Relaxed crystal structures

CaNi5Sb3 (Cmcm), relaxed in r2SCAN:
{"group": "Cmcm", "cell": {"a": 3.96, "b": 12.837, "c": 12.256}, "sites": [["Ca", "4c", 0, 0.1821, 0.25], ["Ni", "4a", 0, 0, 0], ["Ni", "8f", 0, 0.1854, 0.5675], ["Ni", "8f", 0, 0.455, 0.1425], ["Sb", "4c", 0, 0.8975, 0.25], ["Sb", "8f", 0, 0.3745, 0.5468]]}

NaNi5As3 (Cmcm), relaxed in r2SCAN:
{"group": "Cmcm", "cell": {"a": 3.647, "b": 12.181, "c": 11.677}, "sites": [["Na", "4c", 0, 0.1634, 0.25], ["Ni", "4a", 0, 0, 0], ["Ni", "8f", 0, 0.1941, 0.5648], ["Ni", "8f", 0, 0.4488, 0.1423], ["As", "4c", 0, 0.8853, 0.25], ["As", "8f", 0, 0.3791, 0.5477]]}

CsNa5Hg3 (Cmcm), relaxed in r2SCAN:
{"group": "Cmcm", "cell": {"a": 4.893, "b": 16.559, "c": 15.606}, "sites": [["Cs", "4c", 0, 0.1636, 0.25], ["Na", "4a", 0, 0, 0], ["Na", "8f", 0, 0.1994, 0.5602], ["Na", "8f", 0, 0.4421, 0.144], ["Hg", "4c", 0, 0.874, 0.25], ["Hg", "8f", 0, 0.3861, 0.5483]]}

RbNi5As3 (Cmcm), relaxed in r2SCAN:
{"group": "Cmcm", "cell": {"a": 3.709, "b": 12.338, "c": 12.094}, "sites": [["Rb", "4c", 0, 0.1662, 0.25], ["Ni", "4a", 0, 0, 0], ["Ni", "8f", 0, 0.1923, 0.5627], ["Ni", "8f", 0, 0.449, 0.143], ["As", "4c", 0, 0.8905, 0.25], ["As", "8f", 0, 0.3792, 0.5374]]}

RbNi5Sb3 (Cmcm), relaxed in r2SCAN:
{"group": "Cmcm", "cell": {"a": 3.996, "b": 12.937, "c": 12.71}, "sites": [["Rb", "4c", 0, 0.177, 0.25], ["Ni", "4a", 0, 0, 0], ["Ni", "8f", 0, 0.1816, 0.5685], ["Ni", "8f", 0, 0.4554, 0.1415], ["Sb", "4c", 0, 0.902, 0.25], ["Sb", "8f", 0, 0.3741, 0.5395]]}
